Relaxed structures: monolayer GaS on Ta(110)

The learned potential PET-MAD placed the sheet on the contact. DFT then relaxed the sheet and the contact's outer planes.

The sheet on a slab of the contact (Ga22S22Ta64), relaxed in r2SCAN+rVV10:
108
Lattice="-1.788 9.2905 0 -12.5157 -3.0968 0 0 0 28.4249" pbc="T T F"
Ta -10.951 -2.71 6.988
Ta -7.822 -1.936 6.988
Ta -4.693 -1.161 6.988
Ta -1.564 -0.387 6.988
Ta -9.834 0 6.988
Ta -6.705 0.774 6.988
Ta -3.576 1.548 6.988
Ta -11.845 1.935 6.988
Ta -0.447 2.323 6.988
Ta -8.716 2.71 6.988
Ta -5.587 3.484 6.988
Ta -2.458 4.258 6.988
Ta -10.728 4.645 6.988
Ta -7.599 5.42 6.988
Ta -4.47 6.194 6.988
Ta -1.341 6.968 6.988
Ta -9.387 -2.323 9.246
Ta -6.258 -1.548 9.246
Ta -3.129 -0.774 9.246
Ta -11.398 -0.387 9.246
Ta 0 0 9.246
Ta -8.269 0.387 9.246
Ta -5.14 1.161 9.246
Ta -2.011 1.936 9.246
Ta -10.281 2.323 9.246
Ta -7.152 3.097 9.246
Ta -4.023 3.871 9.246
Ta -12.292 4.258 9.246
Ta -0.894 4.645 9.246
Ta -9.163 5.032 9.246
Ta -6.034 5.807 9.246
Ta -2.905 6.581 9.246
Ta -10.951 -2.71 11.568
Ta -7.822 -1.936 11.568
Ta -4.693 -1.161 11.568
Ta -1.565 -0.387 11.568
Ta -9.834 0 11.568
Ta -6.705 0.774 11.568
Ta -3.576 1.548 11.568
Ta -11.845 1.935 11.568
Ta -0.447 2.323 11.568
Ta -8.716 2.71 11.568
Ta -5.587 3.484 11.568
Ta -2.458 4.258 11.568
Ta -10.728 4.645 11.568
Ta -7.599 5.42 11.568
Ta -4.47 6.194 11.568
Ta -1.341 6.968 11.568
Ta -4.046 3.848 13.749
Ta -13.391 1.528 13.785
Ta -10.267 2.321 13.824
Ta -7.23 3.115 13.82
Ta -6.244 -1.471 13.905
Ta -12.456 -3.076 13.97
Ta -9.399 -2.323 13.971
Ta -3.131 -0.75 13.96
Ta -11.393 -0.355 13.958
Ta -8.248 0.395 14.031
Ta -1.963 1.943 14.024
Ta -9.2 5.058 13.986
Ta -6.021 5.8 13.964
Ta -2.902 6.545 13.997
Ta -5.146 1.213 14.075
Ta -12.279 4.221 14.07
S -2.489 4.162 15.475
S -11.87 1.856 15.626
S -5.61 3.443 15.562
S -7.765 6.152 15.622
S -8.735 2.669 15.75
S -4.654 6.867 15.703
S -9.738 -0.674 15.846
S -3.292 0.896 15.801
S -1.562 7.531 15.799
S -6.43 0.044 15.858
S -10.947 5.286 15.912
Ga -12.699 -1.489 16.251
Ga -8.237 0.739 17.132
Ga -10.657 -2.506 17.286
Ga -9.313 4.252 17.525
Ga -12.811 0.596 17.643
Ga -7.287 5.753 17.843
Ga -5.532 3.854 17.887
Ga -1.746 6.276 17.899
Ga -4.563 6.239 17.976
Ga -3.027 1.506 18.112
Ga -2.976 4.06 18.07
Ga -8.212 0.732 19.612
Ga -9.954 -2.423 19.657
Ga -10.079 3.792 19.811
Ga -11.905 0.783 19.917
Ga -1.237 0.823 19.902
Ga -8.053 6.818 19.855
Ga -4.453 0.821 20.023
Ga -6.251 3.67 20.231
Ga -13.651 3.863 20.161
Ga -4.574 6.921 20.361
Ga -2.83 3.926 20.547
S -6.41 -0.295 20.637
S -9.964 -0.309 20.656
S -8.252 2.687 20.828
S -9.98 5.9 20.833
S -13.587 6.041 20.845
S -11.761 2.827 21.055
S -6.433 5.791 21.248
S -2.832 -0.297 21.302
S -0.956 2.769 21.265
S -4.607 2.684 21.501
S -2.782 6.03 21.561

The sheet on a slab of the contact (Ga22S22Ta80), relaxed in r2SCAN+rVV10:
124
Lattice="-1.788 9.2905 0 -12.5157 -3.0968 0 0 0 30.7753" pbc="T T F"
Ta -9.387 -2.323 7.007
Ta -6.258 -1.548 7.007
Ta -3.129 -0.774 7.007
Ta -11.398 -0.387 7.007
Ta 0 0 7.007
Ta -8.269 0.387 7.007
Ta -5.14 1.161 7.007
Ta -2.011 1.936 7.007
Ta -10.281 2.323 7.007
Ta -7.152 3.097 7.007
Ta -4.023 3.871 7.007
Ta -12.292 4.258 7.007
Ta -0.894 4.645 7.007
Ta -9.163 5.032 7.007
Ta -6.034 5.807 7.007
Ta -2.905 6.581 7.007
Ta -10.951 -2.71 9.26
Ta -7.822 -1.936 9.26
Ta -4.693 -1.161 9.26
Ta -1.564 -0.387 9.26
Ta -9.834 0 9.26
Ta -6.705 0.774 9.26
Ta -3.576 1.548 9.26
Ta -11.845 1.935 9.26
Ta -0.447 2.323 9.26
Ta -8.716 2.71 9.26
Ta -5.587 3.484 9.26
Ta -2.458 4.258 9.26
Ta -10.728 4.645 9.26
Ta -7.599 5.42 9.26
Ta -4.47 6.194 9.26
Ta -1.341 6.968 9.26
Ta -9.387 -2.323 11.606
Ta -6.258 -1.548 11.606
Ta -3.129 -0.774 11.606
Ta -11.398 -0.387 11.606
Ta 0 0 11.606
Ta -8.269 0.387 11.606
Ta -5.14 1.161 11.606
Ta -2.011 1.936 11.606
Ta -10.281 2.323 11.606
Ta -7.152 3.097 11.606
Ta -4.023 3.871 11.606
Ta -12.292 4.258 11.606
Ta -0.894 4.645 11.606
Ta -9.163 5.032 11.606
Ta -6.034 5.807 11.606
Ta -2.905 6.581 11.606
Ta -10.951 -2.71 13.931
Ta -7.822 -1.936 13.931
Ta -4.693 -1.161 13.931
Ta -1.565 -0.387 13.931
Ta -9.834 0 13.931
Ta -6.705 0.774 13.931
Ta -3.576 1.548 13.931
Ta -11.845 1.935 13.931
Ta -0.447 2.323 13.931
Ta -8.716 2.71 13.931
Ta -5.587 3.484 13.931
Ta -2.458 4.258 13.931
Ta -10.728 4.645 13.931
Ta -7.599 5.42 13.931
Ta -4.47 6.194 13.931
Ta -1.341 6.968 13.931
Ta -13.395 1.523 16.148
Ta -4.051 3.849 16.11
Ta -10.268 2.318 16.185
Ta -7.232 3.118 16.183
Ta -12.453 -3.072 16.343
Ta -9.399 -2.323 16.323
Ta -6.244 -1.467 16.263
Ta -3.134 -0.754 16.315
Ta -11.385 -0.349 16.309
Ta -9.21 5.053 16.344
Ta -6.028 5.796 16.326
Ta -8.244 0.403 16.392
Ta -5.144 1.215 16.441
Ta -1.965 1.939 16.383
Ta -12.283 4.216 16.429
Ta -2.904 6.543 16.362
S -2.495 4.156 17.839
S -5.613 3.441 17.927
S -11.874 1.867 17.985
S -7.776 6.153 17.977
S -8.739 2.67 18.113
S -4.658 6.863 18.063
S -9.743 -0.67 18.201
S -6.431 0.046 18.219
S -3.293 0.891 18.158
S -1.56 7.526 18.16
S -10.957 5.29 18.265
Ga -12.73 -1.436 18.607
Ga -8.243 0.739 19.492
Ga -10.695 -2.498 19.629
Ga -9.334 4.253 19.883
Ga -12.817 0.646 20.01
Ga -5.57 3.896 20.241
Ga -7.312 5.763 20.197
Ga -4.523 6.247 20.338
Ga -1.735 6.244 20.261
Ga -3.005 4.039 20.414
Ga -3.031 1.492 20.47
Ga -9.982 -2.43 21.998
Ga -8.226 0.728 21.972
Ga -10.098 3.784 22.169
Ga -8.073 6.821 22.211
Ga -11.918 0.784 22.285
Ga -1.254 0.809 22.261
Ga -4.475 0.815 22.374
Ga -13.668 3.852 22.519
Ga -6.268 3.668 22.583
Ga -4.6 6.92 22.724
Ga -2.84 3.92 22.898
S -9.979 -0.319 23.007
S -6.428 -0.297 23.002
S -8.268 2.683 23.186
S -10.004 5.899 23.177
S -13.606 6.032 23.202
S -11.775 2.825 23.427
S -0.971 2.762 23.62
S -6.457 5.788 23.606
S -2.858 -0.298 23.661
S -4.62 2.683 23.847
S -2.803 6.021 23.916
